Relaxed surfaces of WHf3C4 (Pm-3m)

Miller indices refer to the conventional cell with roughly a = 4.5 Å. A slab's termination, or an adsorbate's site, needn't be the most stable one. Unless it was free, the lattice is the bulk crystal's, which may come from another functional.

A (100) slab (8 C, 6 Hf and 2 W atoms), relaxed in RPBE with the first 8 atoms held:
16
Lattice="4.5908 0 0 0 4.5908 0 0 0 21.8861" pbc="T T F"
C 2.295 0 6.22
C 0 2.295 6.22
Hf 2.295 2.295 6.276
W 0 0 6.49
C 0 0 8.545
Hf 2.295 0 8.545
Hf 0 2.295 8.545
C 2.295 2.295 8.545
W 0 0 10.774
C 2.295 0 10.849
C 0 2.295 10.849
Hf 2.295 2.295 10.815
Hf 2.295 0 13.042
Hf 0 2.295 13.042
C 0 0 13.054
C 2.295 2.295 13.145

A (100) slab (8 C, 6 Hf and 2 W atoms), relaxed in RPBE with the first 8 atoms held:
16
Lattice="4.5908 0 0 0 4.5908 0 0 0 21.8861" pbc="T T F"
C 2.295 2.295 6.221
C 0 0 6.323
Hf 2.295 0 6.337
Hf 0 2.295 6.337
W 0 0 8.545
C 2.295 0 8.545
C 0 2.295 8.545
Hf 2.295 2.295 8.545
Hf 2.295 0 10.802
Hf 0 2.295 10.802
C 0 0 10.889
C 2.295 2.295 10.883
W 0 0 12.906
Hf 2.295 2.295 13.108
C 2.295 0 13.161
C 0 2.295 13.161

A (100) slab with H added as an adsorbate (16 C, 1 H, 12 Hf and 4 W atoms), relaxed in RPBE with the first 16 atoms held:
33
Lattice="4.5908 4.5908 0 -4.5908 4.5908 0 0 0 21.8861" pbc="T T F"
C -2.295 2.295 6.221
C 2.295 2.295 6.221
C 0 0 6.323
Hf 0 2.295 6.337
Hf -2.295 4.591 6.337
C 0 4.591 6.323
Hf 2.295 4.591 6.337
Hf 0 6.886 6.337
W 0 0 8.545
Hf -2.295 2.295 8.545
C 0 2.295 8.545
Hf 2.295 2.295 8.545
C -2.295 4.591 8.545
W 0 4.591 8.545
C 2.295 4.591 8.545
C 0 6.886 8.545
Hf 0 2.295 10.799
Hf -2.295 4.591 10.805
Hf 2.295 4.591 10.774
Hf 0 6.886 10.799
C -2.295 2.317 10.874
C 0.011 4.591 10.871
C 4.579 4.591 10.871
C -2.295 6.864 10.874
W 0.162 4.591 12.882
W 4.429 4.591 12.882
Hf -2.295 2.301 13.076
Hf -2.295 6.881 13.076
C 0 2.295 13.158
C 2.295 4.591 13.177
C 0 6.886 13.158
C -2.295 4.591 13.306
H -2.295 4.591 14.424

A (100) slab with H added as an adsorbate (16 C, 1 H, 12 Hf and 4 W atoms), relaxed in RPBE with the first 16 atoms held:
33
Lattice="4.5908 4.5908 0 -4.5908 4.5908 0 0 0 21.8861" pbc="T T F"
C -2.295 2.295 6.221
C 2.295 2.295 6.221
C 0 0 6.323
Hf 0 2.295 6.337
Hf -2.295 4.591 6.337
C 0 4.591 6.323
Hf 2.295 4.591 6.337
Hf 0 6.886 6.337
W 0 0 8.545
Hf -2.295 2.295 8.545
C 0 2.295 8.545
Hf 2.295 2.295 8.545
C -2.295 4.591 8.545
W 0 4.591 8.545
C 2.295 4.591 8.545
C 0 6.886 8.545
C 0 0 10.801
Hf 0 2.265 10.813
Hf -2.326 4.591 10.813
Hf 2.326 4.591 10.813
Hf 0 6.917 10.813
C -2.295 2.295 10.887
C 2.295 2.295 10.887
C 0 4.591 10.889
W 0 4.591 12.898
W 0 0 13.03
Hf -2.295 2.295 13.121
Hf 2.295 2.295 13.121
C 0 2.327 13.15
C -2.264 4.591 13.15
C 2.264 4.591 13.15
C 0 6.855 13.15
H 0 0 14.79

A (100) slab with H added as an adsorbate (16 C, 1 H, 12 Hf and 4 W atoms), relaxed in RPBE with the first 16 atoms held:
33
Lattice="4.5908 4.5908 0 -4.5908 4.5908 0 0 0 21.8861" pbc="T T F"
C 0 2.295 6.22
C -2.295 4.591 6.22
C 2.295 4.591 6.22
C 0 6.886 6.22
Hf -2.295 2.295 6.276
Hf 2.295 2.295 6.276
W 0 0 6.49
W 0 4.591 6.49
C 0 0 8.545
C -2.295 2.295 8.545
Hf 0 2.295 8.545
C 2.295 2.295 8.545
Hf -2.295 4.591 8.545
C 0 4.591 8.545
Hf 2.295 4.591 8.545
Hf 0 6.886 8.545
W -4.561 4.561 10.749
W -0.032 4.622 10.749
Hf -2.291 2.291 10.807
Hf 2.294 2.297 10.786
C -0.003 2.296 10.86
C -2.296 4.587 10.864
C 2.294 4.594 10.86
C 0.004 6.887 10.864
Hf 0.033 2.299 13.014
Hf -2.299 4.63 13.033
Hf 2.292 4.558 13.014
Hf -0.039 6.89 13.033
C -0.004 0.004 13.079
C -0.007 4.598 13.079
C -2.304 2.304 13.23
C 2.289 2.301 13.165
H -2.175 2.175 14.346

A (100) slab with N added as an adsorbate (16 C, 12 Hf, 1 N and 4 W atoms), relaxed in RPBE with the first 16 atoms held:
33
Lattice="4.5908 4.5908 0 -4.5908 4.5908 0 0 0 21.8861" pbc="T T F"
C 0 2.295 6.22
C -2.295 4.591 6.22
C 2.295 4.591 6.22
C 0 6.886 6.22
Hf -2.295 2.295 6.276
Hf 2.295 2.295 6.276
W 0 0 6.49
W 0 4.591 6.49
C 0 0 8.545
C -2.295 2.295 8.545
Hf 0 2.295 8.545
C 2.295 2.295 8.545
Hf -2.295 4.591 8.545
C 0 4.591 8.545
Hf 2.295 4.591 8.545
Hf 0 6.886 8.545
W 0 4.591 10.655
Hf -2.295 2.295 10.841
Hf 2.295 2.295 10.841
C 0 2.32 10.893
C -2.27 4.591 10.893
C 2.27 4.591 10.893
C 0 6.86 10.894
W 0 0.001 10.969
C 0 0 12.891
C -2.296 2.296 13.146
Hf 0 2.33 13.122
C 2.296 2.296 13.146
Hf -2.26 4.591 13.122
Hf 2.26 4.591 13.122
Hf 0 6.85 13.121
C 0 4.591 13.19
N 0 0.004 14.225

A (100) slab with N added as an adsorbate (16 C, 12 Hf, 1 N and 4 W atoms), relaxed in RPBE with the first 16 atoms held:
33
Lattice="4.5908 4.5908 0 -4.5908 4.5908 0 0 0 21.8861" pbc="T T F"
C -2.295 2.295 6.221
C 2.295 2.295 6.221
C 0 0 6.323
Hf 0 2.295 6.337
Hf -2.295 4.591 6.337
C 0 4.591 6.323
Hf 2.295 4.591 6.337
Hf 0 6.886 6.337
W 0 0 8.545
Hf -2.295 2.295 8.545
C 0 2.295 8.545
Hf 2.295 2.295 8.545
C -2.295 4.591 8.545
W 0 4.591 8.545
C 2.295 4.591 8.545
C 0 6.886 8.545
Hf 0.007 2.303 10.776
Hf -2.304 4.594 10.801
Hf 2.302 4.588 10.823
Hf 0.001 6.882 10.761
C 2.288 2.299 10.873
C -0.013 4.588 10.853
C 2.301 6.875 10.87
C -0.003 9.174 10.878
W -0.113 4.621 12.909
W -0.007 9.004 12.928
C -2.261 4.571 13.119
Hf -2.261 6.899 13.12
Hf 2.247 6.873 13.087
C 2.487 4.62 13.173
C 0.008 6.891 13.181
C 0.019 2.713 13.611
N 0.375 1.613 14.202

A (100) slab with N added as an adsorbate (16 C, 12 Hf, 1 N and 4 W atoms), relaxed in RPBE with the first 16 atoms held:
33
Lattice="4.5908 4.5908 0 -4.5908 4.5908 0 0 0 21.8861" pbc="T T F"
C 0 2.295 6.22
C -2.295 4.591 6.22
C 2.295 4.591 6.22
C 0 6.886 6.22
Hf -2.295 2.295 6.276
Hf 2.295 2.295 6.276
W 0 0 6.49
W 0 4.591 6.49
C 0 0 8.545
C -2.295 2.295 8.545
Hf 0 2.295 8.545
C 2.295 2.295 8.545
Hf -2.295 4.591 8.545
C 0 4.591 8.545
Hf 2.295 4.591 8.545
Hf 0 6.886 8.545
W 0.041 4.593 10.729
W 4.55 4.593 10.729
C -0.013 2.293 10.848
C -2.295 4.576 10.848
C 2.295 4.603 10.848
C 0.013 6.884 10.848
Hf -2.295 2.3 10.85
Hf -2.295 6.876 10.854
C -2.295 6.882 12.93
C -0.003 0.003 13.064
Hf -0.008 2.296 13.095
Hf -2.295 4.577 13.084
C 0.003 4.594 13.064
Hf 2.295 4.593 13.106
Hf 0.008 6.886 13.095
C -2.295 2.296 13.167
N 2.295 2.336 14.278
